Relaxed structures from a DFT study of IrF adsorbed on Ir(211) precovered with 3.7 N per nm²

They can include metastable forms and reference structures, such as a clean host or a free molecule. Learned potentials proposed many of the starting structures, and made any amorphous part.

A slab (FIr73N4), relaxed in rev-vdW-DF2 with the first 36 atoms held:
78
Lattice="10.5678 0 0 -2.1136 10.3543 0 0 0 25" pbc="T T F"
Ir 9.511 0.863 6
Ir 7.397 2.589 6
Ir 5.284 4.314 6
Ir 3.17 6.04 6
Ir 1.057 7.766 6
Ir -1.057 9.492 6
Ir 3.523 0 6.788
Ir 1.409 1.726 6.788
Ir -0.705 3.451 6.788
Ir 7.75 5.177 6.788
Ir 5.636 6.903 6.788
Ir 3.523 8.629 6.788
Ir 5.988 0.863 7.575
Ir 3.875 2.589 7.575
Ir 1.761 4.314 7.575
Ir -0.352 6.04 7.575
Ir 8.102 7.766 7.575
Ir 5.988 9.492 7.575
Ir 0 0 8.363
Ir 8.454 1.726 8.363
Ir 6.341 3.451 8.363
Ir 4.227 5.177 8.363
Ir 2.114 6.903 8.363
Ir 0 8.629 8.363
Ir 2.466 0.863 9.151
Ir 0.352 2.589 9.151
Ir 8.806 4.314 9.151
Ir 6.693 6.04 9.151
Ir 4.579 7.766 9.151
Ir 2.466 9.492 9.151
Ir 7.045 0 9.938
Ir 4.932 1.726 9.938
Ir 2.818 3.451 9.938
Ir 0.705 5.177 9.938
Ir -1.409 6.903 9.938
Ir 7.045 8.629 9.938
Ir 9.496 0.848 10.703
Ir 7.381 2.569 10.701
Ir 5.272 4.297 10.703
Ir 3.158 6.023 10.709
Ir 1.043 7.75 10.694
Ir -1.071 9.476 10.709
Ir 1.409 1.711 11.488
Ir 9.847 3.436 11.463
Ir 7.738 5.158 11.463
Ir 5.622 6.899 11.488
Ir 3.513 8.607 11.47
Ir 1.39 10.341 11.47
Ir 3.875 2.619 12.249
Ir 6.018 9.498 12.249
Ir 5.979 0.851 12.269
Ir 1.769 4.317 12.261
Ir -0.355 6.036 12.272
Ir 8.103 7.774 12.261
Ir 10.562 0.016 13.109
Ir 8.477 1.737 13.095
Ir 6.347 3.476 13.095
Ir 4.244 5.175 13.109
Ir 2.11 6.915 13.092
Ir 0.012 8.628 13.092
Ir 2.425 0.808 13.836
Ir 0.307 2.574 13.766
Ir 6.688 5.993 13.766
Ir 4.534 7.715 13.836
Ir 2.44 9.46 13.764
Ir 8.814 4.324 13.855
Ir 7.027 0.061 14.61
Ir 4.995 1.721 14.61
Ir 0.659 5.229 14.626
Ir -1.349 6.869 14.626
Ir 2.804 3.478 14.716
Ir 7.074 8.62 14.716
Ir 7.35 2.531 15.29
N 3.244 1.697 15.381
N 5.24 8.695 15.381
N 1.905 4.656 15.832
N 8.408 7.975 15.831
F 7.589 2.824 17.143

A slab (FIr73N4), relaxed in rev-vdW-DF2 with the first 36 atoms held:
78
Lattice="10.5678 0 0 -2.1136 10.3543 0 0 0 25" pbc="T T F"
Ir 9.511 0.863 6
Ir 7.397 2.589 6
Ir 5.284 4.314 6
Ir 3.17 6.04 6
Ir 1.057 7.766 6
Ir -1.057 9.492 6
Ir 3.523 0 6.788
Ir 1.409 1.726 6.788
Ir -0.705 3.451 6.788
Ir 7.75 5.177 6.788
Ir 5.636 6.903 6.788
Ir 3.523 8.629 6.788
Ir 5.988 0.863 7.575
Ir 3.875 2.589 7.575
Ir 1.761 4.314 7.575
Ir -0.352 6.04 7.575
Ir 8.102 7.766 7.575
Ir 5.988 9.492 7.575
Ir 0 0 8.363
Ir 8.454 1.726 8.363
Ir 6.341 3.451 8.363
Ir 4.227 5.177 8.363
Ir 2.114 6.903 8.363
Ir 0 8.629 8.363
Ir 2.466 0.863 9.151
Ir 0.352 2.589 9.151
Ir 8.806 4.314 9.151
Ir 6.693 6.04 9.151
Ir 4.579 7.766 9.151
Ir 2.466 9.492 9.151
Ir 7.045 0 9.938
Ir 4.932 1.726 9.938
Ir 2.818 3.451 9.938
Ir 0.705 5.177 9.938
Ir -1.409 6.903 9.938
Ir 7.045 8.629 9.938
Ir 9.495 0.85 10.705
Ir 7.38 2.567 10.702
Ir 5.267 4.302 10.706
Ir 3.163 6.033 10.701
Ir 1.05 7.748 10.699
Ir -1.071 9.474 10.711
Ir 7.73 5.161 11.45
Ir 1.401 1.709 11.498
Ir 9.855 3.428 11.478
Ir 5.624 6.907 11.478
Ir 3.519 8.612 11.466
Ir 1.387 10.339 11.468
Ir 3.874 2.618 12.241
Ir 1.787 4.333 12.234
Ir 6.017 9.493 12.249
Ir 5.976 0.846 12.271
Ir -0.361 6.017 12.279
Ir 8.101 7.774 12.264
Ir 10.557 0.017 13.111
Ir 8.473 1.731 13.104
Ir 6.339 3.479 13.102
Ir 4.227 5.179 13.132
Ir 2.122 6.903 13.124
Ir 0.014 8.619 13.093
Ir 2.44 0.769 13.845
Ir 0.289 2.553 13.847
Ir 8.745 4.329 13.826
Ir 6.677 5.998 13.758
Ir 4.534 7.712 13.834
Ir 2.439 9.454 13.761
Ir 7.03 0.058 14.61
Ir 4.986 1.71 14.613
Ir 2.803 3.447 14.58
Ir 0.648 5.252 14.566
Ir -1.354 6.876 14.637
Ir 7.084 8.616 14.724
Ir 7.332 2.531 15.294
N 3.247 1.678 15.386
N 0.994 3.564 15.383
N 5.248 8.694 15.377
N 8.421 7.985 15.848
F 7.547 2.85 17.145

A slab (FIr73N4), relaxed in rev-vdW-DF2 with the first 36 atoms held:
78
Lattice="10.5678 0 0 -2.1136 10.3543 0 0 0 25" pbc="T T F"
Ir 9.511 0.863 6
Ir 7.397 2.589 6
Ir 5.284 4.314 6
Ir 3.17 6.04 6
Ir 1.057 7.766 6
Ir -1.057 9.492 6
Ir 3.523 0 6.788
Ir 1.409 1.726 6.788
Ir -0.705 3.451 6.788
Ir 7.75 5.177 6.788
Ir 5.636 6.903 6.788
Ir 3.523 8.629 6.788
Ir 5.988 0.863 7.575
Ir 3.875 2.589 7.575
Ir 1.761 4.314 7.575
Ir -0.352 6.04 7.575
Ir 8.102 7.766 7.575
Ir 5.988 9.492 7.575
Ir 0 0 8.363
Ir 8.454 1.726 8.363
Ir 6.341 3.451 8.363
Ir 4.227 5.177 8.363
Ir 2.114 6.903 8.363
Ir 0 8.629 8.363
Ir 2.466 0.863 9.151
Ir 0.352 2.589 9.151
Ir 8.806 4.314 9.151
Ir 6.693 6.04 9.151
Ir 4.579 7.766 9.151
Ir 2.466 9.492 9.151
Ir 7.045 0 9.938
Ir 4.932 1.726 9.938
Ir 2.818 3.451 9.938
Ir 0.705 5.177 9.938
Ir -1.409 6.903 9.938
Ir 7.045 8.629 9.938
Ir 9.493 0.847 10.706
Ir 7.381 2.568 10.704
Ir 5.271 4.302 10.708
Ir 3.157 6.023 10.705
Ir 1.051 7.751 10.696
Ir -1.07 9.474 10.705
Ir 1.405 1.701 11.473
Ir 9.836 3.437 11.47
Ir 7.744 5.16 11.474
Ir 5.62 6.905 11.467
Ir 3.519 8.606 11.464
Ir 1.392 10.34 11.47
Ir 3.89 2.604 12.224
Ir -0.354 6.057 12.249
Ir 6.011 9.501 12.246
Ir 5.966 0.845 12.27
Ir 1.757 4.312 12.277
Ir 8.107 7.757 12.283
Ir 10.556 0.016 13.079
Ir 8.479 1.732 13.118
Ir 6.35 3.482 13.131
Ir 4.233 5.182 13.122
Ir 2.109 6.915 13.113
Ir 0.019 8.634 13.091
Ir 2.42 0.804 13.842
Ir 0.349 2.556 13.764
Ir 6.643 6.009 13.759
Ir 4.527 7.703 13.823
Ir 2.436 9.458 13.762
Ir 8.768 4.279 13.892
Ir 7.019 0.029 14.607
Ir 4.964 1.707 14.616
Ir 2.769 3.494 14.555
Ir 0.766 5.157 14.554
Ir -1.367 6.981 14.726
Ir 7.099 8.647 14.719
Ir 7.306 2.467 15.311
N 3.201 1.79 15.375
N -0.93 5.225 15.43
N 5.252 8.656 15.371
N 8.554 8.332 15.81
F 7.595 2.834 17.143
